Relaxed surfaces of AlHf6N4 (R-3m)

Miller indices refer to the conventional cell with roughly a = 3.2 Å, c = 52.6 Å. A slab's termination, or an adsorbate's site, needn't be the most stable one. Unless it was free, the lattice is the bulk crystal's, which may come from another functional.

A (0 1 -1 11) slab (5 Al, 30 Hf and 20 N atoms), relaxed in PBEsol:
55
Lattice="3.1741 0 0 1.5871 20.2035 0 0 0 25.2357" pbc="T T F"
N 1.587 4.036 7.539
Hf 3.175 5.518 7.603
N 1.587 15.221 7.714
Hf 3.174 16.726 7.67
Al 1.587 8.055 7.788
N 1.587 0.874 7.854
Hf 3.175 2.498 7.87
N 1.587 12.06 8.031
Hf 3.174 13.668 8.038
Hf 1.588 19.585 8.08
Hf 3.174 10.576 8.289
Hf 1.588 4.265 9.876
N 3.174 2.666 9.985
Hf 1.587 15.479 10.032
N 3.174 13.856 10.145
Hf 1.588 1.088 10.178
Al 3.174 6.706 10.28
N 1.587 19.713 10.269
Hf 1.587 12.261 10.356
Hf 3.174 18.083 10.419
N 3.174 10.692 10.46
Hf 1.586 9.111 10.663
Hf 3.175 2.866 12.177
N 1.588 1.295 12.391
Hf 3.174 14.068 12.387
Hf 1.587 19.905 12.528
Al 1.587 5.302 12.618
N 1.586 12.479 12.586
N 3.175 18.328 12.65
Hf 3.174 10.903 12.708
N 1.586 9.309 12.844
Hf 1.587 16.74 12.848
Hf 3.173 7.738 13.059
Hf 1.588 1.493 14.572
Hf 1.587 12.725 14.817
N 1.587 20.116 14.776
Hf 3.174 18.547 14.879
Al 3.175 3.898 14.956
N 3.174 11.094 14.966
Hf 1.587 9.516 15.058
N 1.587 16.952 15.091
Hf 3.174 15.329 15.204
N 3.174 7.938 15.251
Hf 1.586 6.339 15.36
Hf 3.174 0.028 16.946
Hf 3.174 11.222 17.156
Hf 1.587 17.139 17.197
N 3.174 18.747 17.205
Al 1.587 2.549 17.447
Hf 3.174 8.106 17.366
N 1.587 9.73 17.381
N 3.174 15.587 17.522
Hf 3.174 5.086 17.633
Hf 1.587 14.082 17.565
N 1.587 6.568 17.697

A (0 1 -1 14) slab (10 Al, 60 Hf and 40 N atoms), relaxed in PBEsol:
110
Lattice="3.1741 0 0 0 43.4121 0 0 0 26.0873" pbc="T T F"
Al 0 21.348 7.629
N 0 3.524 8.11
N 0 25.213 8.122
Hf 1.587 2.03 8.232
N 0 6.701 8.152
Hf 1.587 23.705 8.207
N 0 28.376 8.153
Hf 1.587 5.124 8.299
Hf 1.587 8.2 8.296
Hf 1.587 26.798 8.305
Hf 1.587 29.872 8.281
N 1.587 37.308 8.938
Hf 0 10.966 9.049
N 1.587 12.472 9.006
Hf 0 32.644 9.015
N 1.587 34.145 8.953
N 1.587 15.649 9.05
Hf 0 35.746 9.137
Hf 0 38.767 9.137
Hf 0 14.081 9.207
Hf 0 17.126 9.294
Al 1.587 19.666 9.441
Al 1.587 41.255 9.525
Hf 0 0.229 10.276
N 1.587 1.869 10.341
Hf 0 3.454 10.439
N 1.587 5.056 10.416
Hf 0 21.953 10.402
N 1.587 23.563 10.368
N 1.587 26.735 10.416
Hf 0 6.668 10.482
Hf 0 25.133 10.451
Hf 0 28.36 10.485
Hf 1.587 9.199 11.188
N 0 10.832 11.242
Hf 1.587 30.898 11.171
N 0 32.535 11.203
Hf 1.587 12.41 11.345
Hf 1.587 34.122 11.3
N 0 35.691 11.297
Hf 1.587 37.267 11.274
N 0 13.979 11.351
Hf 1.587 15.545 11.374
Al 0 39.651 11.9
Al 0 17.847 12.091
N 0 0.193 12.509
Hf 1.587 20.26 12.548
Hf 1.587 42.027 12.524
Hf 1.587 1.779 12.565
Hf 1.587 4.969 12.649
N 0 21.877 12.587
Hf 1.587 23.488 12.624
N 0 3.364 12.665
N 0 25.072 12.685
Hf 1.587 26.678 12.66
Hf 0 7.576 13.438
N 1.587 9.182 13.423
Hf 0 29.28 13.428
N 1.587 30.885 13.403
Hf 0 10.767 13.522
Hf 0 32.47 13.463
N 1.587 34.08 13.5
Hf 0 35.698 13.539
N 1.587 12.352 13.579
Hf 0 13.93 13.563
Al 1.587 38.11 13.996
Al 1.587 16.307 14.187
Hf 0 0.136 14.742
Hf 0 40.412 14.713
N 1.587 41.978 14.736
N 1.587 1.713 14.845
Hf 0 18.69 14.813
N 1.587 20.267 14.79
Hf 0 21.836 14.787
Hf 0 3.346 14.899
N 1.587 23.422 14.885
Hf 0 25.06 14.916
Hf 1.587 5.877 15.606
Hf 1.587 9.092 15.649
Hf 1.587 27.597 15.602
Hf 1.587 30.825 15.636
N 0 7.489 15.671
N 0 10.676 15.746
N 0 29.222 15.671
N 0 32.395 15.72
Hf 1.587 34.004 15.685
Hf 1.587 12.317 15.811
Al 0 14.702 16.563
Al 0 36.292 16.646
Hf 1.587 38.832 16.793
Hf 1.587 20.212 16.95
Hf 1.587 41.876 16.881
Hf 1.587 1.58 17.038
Hf 1.587 17.19 16.95
N 0 40.308 17.037
N 0 0.073 17.082
N 0 18.649 17.149
N 0 21.813 17.135
Hf 1.587 23.314 17.072
Hf 0 4.346 17.791
Hf 0 7.422 17.788
Hf 0 26.086 17.806
Hf 0 29.16 17.783
N 1.587 5.844 17.936
Hf 0 10.515 17.856
N 1.587 27.582 17.934
Hf 0 32.252 17.88
N 1.587 9.022 17.978
N 1.587 30.745 17.966
Al 1.587 34.61 18.458

A (01-18) slab (5 Al, 30 Hf and 20 N atoms), relaxed in PBEsol:
55
Lattice="3.1741 0 0 0 18.9823 0 0 0 27.7944" pbc="T T F"
Hf 0 14.615 7.554
N 1.587 13.229 7.758
Hf 0 11.765 8.356
N 1.587 10.202 8.57
Al 1.587 6.268 8.827
Hf 0 3.775 8.863
N 1.587 2.299 8.974
Hf 0 8.78 9.031
Hf 0 0.829 9.49
N 1.587 18.231 9.712
Hf 1.587 13.905 10.03
Hf 0 16.707 9.971
N 0 12.299 10.423
Hf 1.587 10.762 10.836
N 0 9.223 11.163
Hf 1.587 2.82 11.267
Al 0 5.266 11.428
N 0 1.235 11.562
Hf 1.587 7.678 11.558
Hf 1.587 18.661 11.939
N 0 17.123 12.207
Hf 0 12.847 12.593
Hf 1.587 15.549 12.6
N 1.587 11.288 13.006
Hf 0 9.739 13.342
Hf 0 1.721 13.708
N 1.587 8.179 13.691
Al 1.587 4.184 13.897
N 1.587 0.188 14.104
Hf 0 6.646 14.086
Hf 0 17.61 14.452
N 1.587 16.062 14.789
Hf 1.587 11.801 15.195
Hf 0 14.503 15.201
N 0 10.226 15.588
Hf 1.587 8.688 15.856
Hf 1.587 0.689 16.236
N 0 7.132 16.232
Al 0 3.101 16.366
Hf 1.587 5.547 16.527
N 0 18.127 16.632
Hf 1.587 16.587 16.958
N 0 15.051 17.371
Hf 0 10.642 17.824
Hf 1.587 13.444 17.765
N 1.587 9.118 18.082
Hf 0 7.538 18.304
N 1.587 6.068 18.821
Hf 0 18.569 18.764
Hf 0 4.592 18.931
Al 1.587 2.099 18.968
N 1.587 17.147 19.225
Hf 0 15.584 19.438
N 1.587 14.121 20.036
Hf 0 12.734 20.24

A (01-15) slab (8 Al, 48 Hf and 32 N atoms), relaxed in PBEsol with the first 34 atoms held:
88
Lattice="3.1741 0 0 0 36.1985 0 0 0 25.6374" pbc="T T F"
N 1.587 12.81 10.833
N 0 30.909 10.833
N 0 2.68 11.024
N 1.587 20.779 11.024
Hf 0 11.332 11.394
Hf 1.587 29.432 11.394
Hf 1.587 1.2 11.584
Hf 0 19.299 11.584
N 1.587 9.853 11.954
N 0 27.952 11.954
N 1.587 17.822 12.145
N 0 35.921 12.145
Hf 0 8.375 12.514
Hf 1.587 26.474 12.514
Hf 0 16.288 12.691
Hf 1.587 34.388 12.691
Al 1.587 5.918 12.819
Al 0 24.018 12.819
Hf 1.587 13.648 12.947
Hf 0 31.747 12.947
Hf 0 3.462 13.123
Hf 1.587 21.561 13.123
N 0 12.114 13.493
N 1.587 30.213 13.493
N 1.587 1.984 13.684
N 0 20.083 13.684
Hf 1.587 10.637 14.053
Hf 0 28.736 14.053
Hf 0 0.504 14.244
Hf 1.587 18.604 14.244
N 0 9.157 14.613
N 1.587 27.256 14.613
N 0 17.126 14.804
N 1.587 35.225 14.804
Hf 1.587 14.788 7.74
Hf 0 32.934 7.74
Hf 1.587 22.754 7.9
Al 0 25.103 7.939
Hf 0 4.818 8.01
N 0 13.43 8.089
N 1.587 31.577 8.084
N 1.587 3.403 8.294
N 0 21.348 8.277
Hf 1.587 12.037 8.84
Hf 0 30.184 8.829
Hf 0 2.007 9.008
Hf 1.587 20.018 9.025
N 0 10.514 9.232
N 1.587 28.67 9.239
N 1.587 0.483 9.467
N 0 18.521 9.49
Hf 0 27.302 9.808
Hf 1.587 9.146 9.862
Hf 0 35.208 9.944
Hf 1.587 17.062 9.96
Al 0 6.667 10.174
Al 1.587 24.791 10.155
Hf 0 14.351 10.28
Hf 1.587 32.467 10.282
Hf 0 22.295 10.445
Hf 1.587 4.187 10.503
Hf 0 25.749 15.134
Hf 1.587 7.642 15.192
Hf 1.587 15.585 15.358
Hf 0 33.667 15.355
Al 0 5.145 15.482
Al 1.587 23.269 15.464
Hf 0 12.874 15.677
Hf 1.587 30.927 15.694
Hf 1.587 2.634 15.829
Hf 0 20.79 15.775
N 1.587 11.415 16.148
N 0 29.453 16.17
N 0 1.266 16.399
N 1.587 19.422 16.406
Hf 0 9.918 16.612
Hf 1.587 27.929 16.63
Hf 0 17.899 16.798
Hf 1.587 35.951 16.808
N 0 26.533 17.344
N 1.587 8.588 17.36
N 1.587 16.506 17.548
Hf 1.587 25.118 17.627
N 0 34.558 17.553
Al 1.587 4.833 17.699
Hf 0 7.182 17.737
Hf 0 15.148 17.897
Hf 1.587 33.201 17.898
